Relaxed structures from a DFT study of these cases:
- Ge in place of one Ru atom in the top plane of the Ru(10-10) surface
- Ge in place of one Ru atom 0.7 Å below the Ru(10-10) surface
- Ge in place of one Ru atom 3.0 Å below the Ru(10-10) surface
- Ge in place of one Ru atom 4.6 Å below the Ru(10-10) surface

They can include metastable forms, forms that only their symmetry keeps from distorting, and reference structures, such as a clean host or a free molecule. Many lattices were held, and may come from another functional. Learned potentials proposed many of the starting structures, and made any amorphous part.

A slab (1 Ge and 59 Ru atoms), relaxed in rev-vdW-DF2 with the first 18 atoms held:
60
Lattice="8.127 0 0 0 8.5463 0 0 0 23.7" pbc="T T F"
Ru 1.355 1.068 5.5
Ru 4.064 1.068 5.5
Ru 6.772 1.068 5.5
Ru 1.355 5.341 5.5
Ru 4.064 5.341 5.5
Ru 6.772 5.341 5.5
Ru 0 3.205 6.282
Ru 2.709 3.205 6.282
Ru 5.418 3.205 6.282
Ru 0 7.478 6.282
Ru 2.709 7.478 6.282
Ru 5.418 7.478 6.282
Ru 0 1.068 7.846
Ru 2.709 1.068 7.846
Ru 5.418 1.068 7.846
Ru 0 5.341 7.846
Ru 2.709 5.341 7.846
Ru 5.418 5.341 7.846
Ru 1.355 3.205 8.6
Ru 4.063 3.205 8.596
Ru 6.773 3.205 8.596
Ru 1.354 7.478 8.6
Ru 4.062 7.478 8.593
Ru 6.773 7.478 8.593
Ru 1.354 1.063 10.184
Ru 4.064 1.071 10.18
Ru 6.772 1.071 10.18
Ru 1.354 5.347 10.183
Ru 4.064 5.339 10.18
Ru 6.772 5.339 10.18
Ru 0 3.205 10.956
Ru 2.709 3.205 10.956
Ru 5.418 3.205 10.953
Ru 2.711 7.478 10.958
Ru 5.418 7.478 10.961
Ru 8.125 7.478 10.958
Ru 2.714 1.065 12.544
Ru 5.418 1.077 12.542
Ru 8.122 1.065 12.544
Ru 2.714 5.345 12.544
Ru 5.418 5.332 12.543
Ru 8.122 5.345 12.544
Ru 1.354 3.205 13.298
Ru 4.056 3.205 13.314
Ru 6.78 3.205 13.314
Ru 1.355 7.478 13.325
Ru 4.064 7.478 13.262
Ru 6.771 7.478 13.262
Ru 1.354 1.075 14.867
Ru 4.081 1.066 14.861
Ru 6.755 1.066 14.861
Ru 1.354 5.334 14.866
Ru 4.081 5.344 14.861
Ru 6.755 5.344 14.861
Ru 0.011 3.205 15.542
Ru 2.696 3.205 15.542
Ru 5.418 3.205 15.534
Ru 0.072 7.478 15.577
Ru 2.637 7.478 15.577
Ge 5.418 7.478 15.61

A slab (1 Ge and 59 Ru atoms), relaxed in rev-vdW-DF2 with the first 18 atoms held:
60
Lattice="8.127 0 0 0 8.5463 0 0 0 23.7" pbc="T T F"
Ru 1.355 1.068 5.5
Ru 4.064 1.068 5.5
Ru 6.772 1.068 5.5
Ru 1.355 5.341 5.5
Ru 4.064 5.341 5.5
Ru 6.772 5.341 5.5
Ru 0 3.205 6.282
Ru 2.709 3.205 6.282
Ru 5.418 3.205 6.282
Ru 0 7.478 6.282
Ru 2.709 7.478 6.282
Ru 5.418 7.478 6.282
Ru 0 1.068 7.846
Ru 2.709 1.068 7.846
Ru 5.418 1.068 7.846
Ru 0 5.341 7.846
Ru 2.709 5.341 7.846
Ru 5.418 5.341 7.846
Ru 1.355 3.204 8.593
Ru 4.066 3.202 8.599
Ru 6.77 3.203 8.599
Ru 1.354 7.478 8.593
Ru 4.066 7.48 8.599
Ru 6.77 7.48 8.599
Ru 1.354 1.068 10.177
Ru 4.052 1.068 10.201
Ru 6.784 1.068 10.201
Ru 1.355 5.341 10.178
Ru 4.061 5.342 10.183
Ru 6.774 5.342 10.183
Ru 0.004 3.206 10.949
Ru 2.705 3.206 10.949
Ru 0.004 7.477 10.949
Ru 2.705 7.477 10.949
Ru 5.418 3.204 10.952
Ru 5.418 7.479 10.952
Ru 2.71 1.068 12.53
Ru 8.126 1.068 12.529
Ru 0.005 5.342 12.543
Ru 2.705 5.342 12.543
Ru 5.418 5.342 12.537
Ru 5.417 1.068 12.559
Ru 1.355 3.191 13.327
Ru 4.056 3.218 13.297
Ru 6.78 3.217 13.297
Ru 1.355 7.492 13.327
Ru 4.056 7.466 13.297
Ru 6.78 7.466 13.297
Ru 4.073 1.069 14.858
Ru 6.762 1.069 14.858
Ru 1.354 5.342 14.854
Ru 4.084 5.342 14.868
Ru 6.753 5.342 14.867
Ru 2.722 3.225 15.52
Ru 5.418 3.189 15.545
Ru 8.113 3.225 15.52
Ru 2.722 7.459 15.52
Ru 5.418 7.495 15.545
Ru 8.113 7.459 15.52
Ge 1.355 1.069 15.698

A slab (1 Ge and 59 Ru atoms), relaxed in rev-vdW-DF2 with the first 18 atoms held:
60
Lattice="8.127 0 0 0 8.5463 0 0 0 23.7" pbc="T T F"
Ru 1.355 1.068 5.5
Ru 4.064 1.068 5.5
Ru 6.772 1.068 5.5
Ru 1.355 5.341 5.5
Ru 4.064 5.341 5.5
Ru 6.772 5.341 5.5
Ru 0 3.205 6.282
Ru 2.709 3.205 6.282
Ru 5.418 3.205 6.282
Ru 0 7.478 6.282
Ru 2.709 7.478 6.282
Ru 5.418 7.478 6.282
Ru 0 1.068 7.846
Ru 2.709 1.068 7.846
Ru 5.418 1.068 7.846
Ru 0 5.341 7.846
Ru 2.709 5.341 7.846
Ru 5.418 5.341 7.846
Ru 1.357 3.203 8.592
Ru 4.063 3.208 8.596
Ru 6.77 3.202 8.592
Ru 1.357 7.481 8.592
Ru 4.063 7.475 8.596
Ru 6.77 7.481 8.592
Ru 1.376 1.069 10.172
Ru 4.063 1.069 10.184
Ru 6.75 1.068 10.172
Ru 1.36 5.342 10.176
Ru 4.063 5.342 10.181
Ru 6.766 5.342 10.176
Ru 0 3.231 10.943
Ru 0 7.452 10.943
Ru 2.709 3.214 10.956
Ru 5.418 3.214 10.956
Ru 2.709 7.469 10.956
Ru 5.418 7.469 10.956
Ge 0 1.068 12.491
Ru 2.745 1.069 12.538
Ru 5.381 1.068 12.538
Ru -0.001 5.342 12.539
Ru 2.707 5.341 12.536
Ru 5.419 5.342 12.536
Ru 1.349 3.22 13.314
Ru 4.063 3.208 13.31
Ru 6.777 3.22 13.314
Ru 1.349 7.463 13.314
Ru 4.063 7.475 13.31
Ru 6.776 7.463 13.314
Ru 1.339 1.069 14.89
Ru 4.064 1.068 14.858
Ru 6.789 1.069 14.889
Ru 1.37 5.341 14.858
Ru 4.064 5.342 14.867
Ru 6.757 5.342 14.858
Ru 0 3.243 15.549
Ru 0 7.44 15.549
Ru 2.702 3.195 15.554
Ru 5.424 3.195 15.553
Ru 2.702 7.488 15.553
Ru 5.424 7.489 15.553

A slab (1 Ge and 59 Ru atoms), relaxed in rev-vdW-DF2 with the first 18 atoms held:
60
Lattice="8.127 0 0 0 8.5463 0 0 0 23.7" pbc="T T F"
Ru 1.355 1.068 5.5
Ru 4.064 1.068 5.5
Ru 6.772 1.068 5.5
Ru 1.355 5.341 5.5
Ru 4.064 5.341 5.5
Ru 6.772 5.341 5.5
Ru 0 3.205 6.282
Ru 2.709 3.205 6.282
Ru 5.418 3.205 6.282
Ru 0 7.478 6.282
Ru 2.709 7.478 6.282
Ru 5.418 7.478 6.282
Ru 0 1.068 7.846
Ru 2.709 1.068 7.846
Ru 5.418 1.068 7.846
Ru 0 5.341 7.846
Ru 2.709 5.341 7.846
Ru 5.418 5.341 7.846
Ru 1.353 3.205 8.588
Ru 4.063 3.205 8.598
Ru 6.773 3.205 8.588
Ru 1.354 7.478 8.563
Ru 4.063 7.478 8.6
Ru 6.773 7.478 8.563
Ru 1.357 1.091 10.183
Ru 4.063 1.072 10.186
Ru 6.769 1.091 10.183
Ru 1.357 5.319 10.183
Ru 4.063 5.338 10.186
Ru 6.769 5.319 10.183
Ge 0 7.478 10.938
Ru 0 3.205 10.96
Ru 2.71 3.205 10.961
Ru 5.416 3.205 10.962
Ru 2.749 7.478 10.956
Ru 5.377 7.478 10.957
Ru 2.705 1.08 12.546
Ru 5.42 1.08 12.546
Ru 2.705 5.33 12.546
Ru 5.42 5.33 12.546
Ru 8.126 1.091 12.553
Ru 8.126 5.319 12.553
Ru 1.359 3.205 13.326
Ru 4.062 3.205 13.314
Ru 6.766 3.205 13.326
Ru 1.37 7.478 13.324
Ru 4.062 7.478 13.305
Ru 6.755 7.478 13.324
Ru 1.356 1.072 14.871
Ru 4.063 1.078 14.87
Ru 6.77 1.071 14.871
Ru 1.355 5.339 14.871
Ru 4.063 5.333 14.87
Ru 6.77 5.339 14.871
Ru 2.698 7.479 15.528
Ru 5.426 7.479 15.528
Ru 8.126 7.479 15.549
Ru -0.001 3.205 15.556
Ru 2.708 3.206 15.562
Ru 5.417 3.206 15.562
